Relaxed structures: LuSbI6

In LuSbI6, one I atom in 24 (site 3 of 3) was replaced by Se or Br. All runs used one cell of 32 atoms, in which the atoms and the lattice relaxed.

LuSbI6 (C2), relaxed in r2SCAN+D3(BJ)-ATM (our DFT code):
{"group": "C2", "cell": {"a": 7.469, "b": 12.931, "c": 7.421, "beta": 109.38}, "sites": [["I", "4c", 0.2364, 0.1637, 0.2505], ["I", "4c", 0.2438, 0.9966, 0.754], ["I", "4c", 0.2486, 0.8399, 0.2466], ["Lu", "2a", 0, 0.0002, 0], ["Sb", "2a", 0, 0.3335, 0]]}

LuSbI6 (C2), relaxed in HSE06+D3(BJ) (VASP):
{"group": "C2", "cell": {"a": 7.284, "b": 12.608, "c": 7.166, "beta": 109.65}, "sites": [["I", "4c", 0.2467, 0.0006, 0.7458], ["I", "4c", 0.2488, 0.8348, 0.2548], ["I", "4c", 0.2493, 0.1647, 0.2575], ["Lu", "2a", 0, 0, 0], ["Sb", "2a", 0, 0.3337, 0]]}

Se substituting for I (site 3 of 3) in LuSbI6 (C2), 1 in 24, spin-polarized, relaxed in r2SCAN+D3(BJ) (our DFT code):
32
Lattice="6.1406 -6.3874 -6.9852 -6.2157 -6.4538 6.9802 -8.6565 6.3674 -6.9306" pbc="T T T"
I -2.428 -4.31 -8.757
I -2.605 -0.03 -8.668
I -6.24 -2.098 -8.638
I -6.25 2.093 -8.615
Sb -1.297 -2.163 -6.964
Sb -8.693 -2.224 -6.903
Lu -5.005 0.016 -6.919
I 3.775 -6.472 -5.266
I -3.712 -6.446 -5.253
Se -7.247 4.65 -5.293
I -7.518 -4.505 -5.182
I -0.165 -4.364 -5.232
I -3.753 -2.086 -5.216
I -7.426 -0.103 -5.185
I -3.901 2.109 -5.148
I -1.23 -10.711 -1.766
I -12.439 -0.058 -1.77
I -5.029 -8.509 -1.718
I -1.328 -6.534 -1.677
I -4.865 -4.363 -1.738
I -1.187 -2.18 -1.687
I -8.627 -2.136 -1.731
I -4.957 -0.049 -1.702
Lu -7.441 -0.091 -0.065
Lu 0.025 -0.036 -0.08
Lu -3.787 -6.471 0.045
Sb -3.712 -2.171 0.031
Sb -11.305 -2.102 0.108
I -2.528 -8.559 1.742
I -6.176 -2.105 1.739
I -6.202 -6.498 1.75
I -2.569 -4.375 1.775

Se substituting for I (site 3 of 3) in LuSbI6 (C2), 1 in 24, spin-polarized, relaxed in rVV10 (our DFT code):
32
Lattice="6.1641 -6.4252 -6.8675 -6.1902 -6.4554 6.8723 -8.6584 6.4251 -6.8047" pbc="T T T"
I -2.459 -4.331 -8.646
I -2.539 0.014 -8.591
I -6.238 2.099 -8.564
I -6.159 -2.121 -8.55
Sb -8.665 -2.188 -6.79
Sb -1.269 -2.169 -6.844
Lu -4.964 0.032 -6.811
Se -7.38 4.444 -5.176
I -3.686 -6.403 -5.076
I 3.776 -6.427 -5.094
I -0.068 -4.373 -5.087
I -3.759 -2.105 -5.061
I -7.4 0.023 -5.061
I -7.421 -4.382 -5.014
I -3.76 2.114 -5.036
I -4.968 -8.54 -1.769
I -1.235 -10.786 -1.744
I -1.302 -6.47 -1.739
I -4.921 -4.346 -1.746
I -1.155 -2.163 -1.711
I -8.606 -2.146 -1.741
I -12.405 0.028 -1.728
I -4.944 0.031 -1.707
Lu -3.739 -6.457 0.026
Sb -3.705 -2.149 0.037
Lu -7.454 -0.078 -0.041
Lu -14.775 -0.08 0.096
Sb -11.366 -2.11 0.186
I -2.538 -8.589 1.76
I -6.167 -6.444 1.782
I -2.482 -4.371 1.79
I -6.205 -2.123 1.787

Se substituting for I (site 3 of 3) in LuSbI6 (C2), 1 in 24, spin-polarized, relaxed in r2SCAN+D3(BJ)-ATM (our DFT code):
32
Lattice="6.151 -6.3972 -7.0161 -6.2309 -6.4684 7.0113 -8.6745 6.3764 -6.9635" pbc="T T T"
I -2.43 -4.317 -8.789
I -6.26 -2.099 -8.67
I -2.618 -0.033 -8.698
I -6.262 2.097 -8.644
Sb -1.303 -2.166 -6.996
Lu -5.021 0.015 -6.95
Sb -8.714 -2.233 -6.935
I -3.719 -6.463 -5.286
I 3.785 -6.49 -5.299
I -0.176 -4.372 -5.265
Se -7.253 4.675 -5.324
I -7.542 -4.522 -5.217
I -3.759 -2.085 -5.248
I -7.442 -0.116 -5.214
I -3.924 2.113 -5.176
I -1.23 -10.731 -1.769
I -12.47 -0.068 -1.778
I -5.045 -8.523 -1.717
I -1.335 -6.553 -1.675
I -4.87 -4.375 -1.739
I -1.192 -2.184 -1.689
I -8.648 -2.137 -1.734
I -4.969 -0.057 -1.704
Lu -7.456 -0.094 -0.068
Lu 0.025 -0.038 -0.087
Lu -3.799 -6.486 0.047
Sb -3.72 -2.178 0.031
Sb -11.33 -2.106 0.106
I -2.533 -8.572 1.744
I -6.185 -2.104 1.739
I -6.216 -6.518 1.751
I -2.585 -4.386 1.777

Se substituting for I (site 3 of 3) in LuSbI6 (C2), 1 in 24, spin-polarized, relaxed in HSE06+D3(BJ) (VASP):
32
Lattice="6.0219 -6.2599 -6.7482 -6.0505 -6.301 6.7609 -8.4797 6.2681 -6.7126" pbc="T T T"
I -2.425 -4.193 -8.493
I -2.483 -0.001 -8.456
I -6.072 -2.079 -8.41
I -6.137 2.075 -8.409
Sb -8.493 -2.118 -6.677
Sb -1.251 -2.101 -6.728
Lu -4.868 0.023 -6.704
Se -7.186 4.344 -5.124
I -3.658 -6.257 -5.004
I 3.659 -6.268 -5.017
I -0.071 -4.239 -5.007
I -3.675 -2.075 -4.992
I -7.277 0.024 -4.987
I -3.691 2.092 -4.974
I -7.271 -4.299 -4.948
I -1.227 -10.471 -1.717
I -4.882 -8.349 -1.722
I -1.245 -6.326 -1.683
I -4.819 -4.224 -1.708
I -1.141 -2.15 -1.66
I -8.432 -2.114 -1.718
I -12.115 0.024 -1.72
I -4.825 0.013 -1.686
Lu -3.666 -6.303 0.041
Sb -3.629 -2.093 0.036
Lu -7.284 -0.06 -0.037
Lu -14.496 -0.046 0.023
Sb -11.014 -2.06 0.087
I -2.465 -8.396 1.741
I -6.057 -2.092 1.742
I -6.064 -6.286 1.752
I -2.418 -4.232 1.754

Br substituting for I (site 3 of 3) in LuSbI6 (C2), 1 in 24, relaxed in r2SCAN+D3(BJ) (our DFT code):
32
Lattice="6.1524 -6.4329 -6.9664 -6.1837 -6.4546 6.9586 -8.6976 6.4185 -6.9393" pbc="T T T"
I -2.426 -4.335 -8.725
I -6.241 -2.086 -8.662
I -2.592 -0.048 -8.673
I -6.162 2.108 -8.686
Sb -1.286 -2.145 -6.962
Lu -1.285 -6.431 -6.945
Lu -5.011 -0.005 -6.931
Lu -8.649 6.37 -6.888
Br -7.41 4.491 -5.37
I -3.718 -6.477 -5.239
I 3.764 -6.518 -5.216
I -7.554 -4.367 -5.171
I -0.124 -4.335 -5.202
I -3.757 -2.078 -5.215
I -7.434 -0.064 -5.22
I -3.873 2.11 -5.177
I -1.164 -10.817 -1.726
I -5.006 -8.507 -1.749
I -1.326 -6.518 -1.733
I -4.882 -4.336 -1.749
I -8.717 -2.091 -1.698
I -1.223 -2.091 -1.699
I -12.452 -0.054 -1.724
I -5.027 -0.063 -1.711
Sb -0.026 -8.62 -0.004
Lu -3.742 -6.459 -0.004
Sb -3.711 -2.166 0.014
Sb -11.166 -2.149 -0.004
I -2.518 -8.544 1.717
I -6.164 -6.495 1.72
I -2.563 -4.361 1.749
I -6.208 -2.089 1.732

Br substituting for I (site 3 of 3) in LuSbI6 (C2), 1 in 24, relaxed in rVV10 (our DFT code):
32
Lattice="6.1568 -6.4469 -6.8906 -6.1812 -6.4578 6.879 -8.6928 6.4297 -6.8514" pbc="T T T"
Lu -2.49 -0.075 -13.679
I -2.457 -4.349 -8.685
I -6.196 -2.132 -8.613
I -2.569 0.001 -8.62
I -6.213 2.094 -8.625
Lu -1.276 -6.441 -6.87
Sb -1.276 -2.148 -6.884
Lu -5.004 -0.013 -6.847
Br -7.439 4.457 -5.234
I 3.743 -6.472 -5.111
I -3.724 -6.425 -5.133
I -7.495 -4.379 -5.056
I -0.064 -4.356 -5.093
I -3.781 -2.123 -5.102
I -7.444 -0.007 -5.11
I -3.807 2.092 -5.064
I -1.208 -10.85 -1.757
I -4.964 -8.552 -1.786
I -1.304 -6.465 -1.762
I -4.933 -4.352 -1.777
I -8.679 -2.127 -1.727
I -1.186 -2.135 -1.727
I -12.437 0.007 -1.737
I -5.004 -0.006 -1.737
Sb -0.023 -8.63 -0.011
Lu -3.737 -6.467 -0.003
Sb -3.712 -2.165 0.015
Sb -11.157 -2.149 0.005
I -2.551 -8.595 1.744
I -6.174 -6.445 1.75
I -2.504 -4.376 1.778
I -6.245 -2.129 1.764

Br substituting for I (site 3 of 3) in LuSbI6 (C2), 1 in 24, relaxed in r2SCAN+D3(BJ)-ATM (our DFT code):
32
Lattice="6.1604 -6.4549 -6.9987 -6.1819 -6.4609 6.9851 -8.7099 6.4361 -6.9683" pbc="T T T"
I -2.422 -4.349 -8.756
I -6.247 -2.086 -8.694
I -2.595 -0.051 -8.704
I -6.165 2.113 -8.715
Lu -1.283 -6.449 -6.978
Sb -1.287 -2.152 -6.993
Lu -5.016 -0.004 -6.962
Lu -8.661 6.387 -6.918
Br -7.417 4.508 -5.401
I -3.718 -6.494 -5.272
I -7.441 -0.061 -5.252
I 3.772 -6.54 -5.247
I -7.559 -4.376 -5.206
I -0.125 -4.35 -5.234
I -3.756 -2.076 -5.247
I -3.885 2.115 -5.207
I -5.007 -8.521 -1.754
I -4.878 -4.346 -1.751
I -1.154 -10.841 -1.731
I -1.323 -6.534 -1.735
I -8.724 -2.088 -1.7
I -1.224 -2.093 -1.701
I -5.03 -0.06 -1.71
I -12.46 -0.047 -1.728
Sb -0.02 -8.639 -0.008
Lu -3.741 -6.472 -0.008
Sb -3.712 -2.168 0.012
Sb -11.172 -2.144 -0.01
I -2.51 -8.557 1.712
I -6.164 -6.505 1.716
I -2.565 -4.371 1.746
I -6.207 -2.084 1.731

Br substituting for I (site 3 of 3) in LuSbI6 (C2), 1 in 24, relaxed in HSE06+D3(BJ) (VASP):
32
Lattice="6.0177 -6.2925 -6.741 -6.0249 -6.292 6.7341 -8.5133 6.2838 -6.7251" pbc="T T T"
Lu -2.455 -0.067 -13.402
I -2.424 -4.218 -8.505
I -2.49 0.002 -8.455
I -6.083 -2.093 -8.443
I -6.093 2.08 -8.444
Lu -1.253 -6.284 -6.732
Sb -1.251 -2.09 -6.745
Lu -4.892 -0.006 -6.719
Br -7.274 4.323 -5.135
I -3.663 -6.266 -5.029
I 3.626 -6.311 -5.002
I -7.31 -4.229 -4.97
I -0.046 -4.223 -5.002
I -3.684 -2.089 -5.008
I -7.3 0.009 -5.014
I -3.71 2.077 -4.985
I -1.185 -10.554 -1.702
I -4.858 -8.357 -1.75
I -1.241 -6.302 -1.729
I -4.835 -4.216 -1.731
I -8.51 -2.09 -1.7
I -1.183 -2.102 -1.697
I -12.129 0.009 -1.706
I -4.871 -0.001 -1.71
Sb -0.011 -8.406 -0.006
Lu -3.64 -6.301 -0.005
Sb -10.907 -2.079 0.001
Sb -3.631 -2.101 0.01
I -2.456 -8.393 1.709
I -6.044 -6.277 1.712
I -2.416 -4.233 1.726
I -6.085 -2.088 1.72
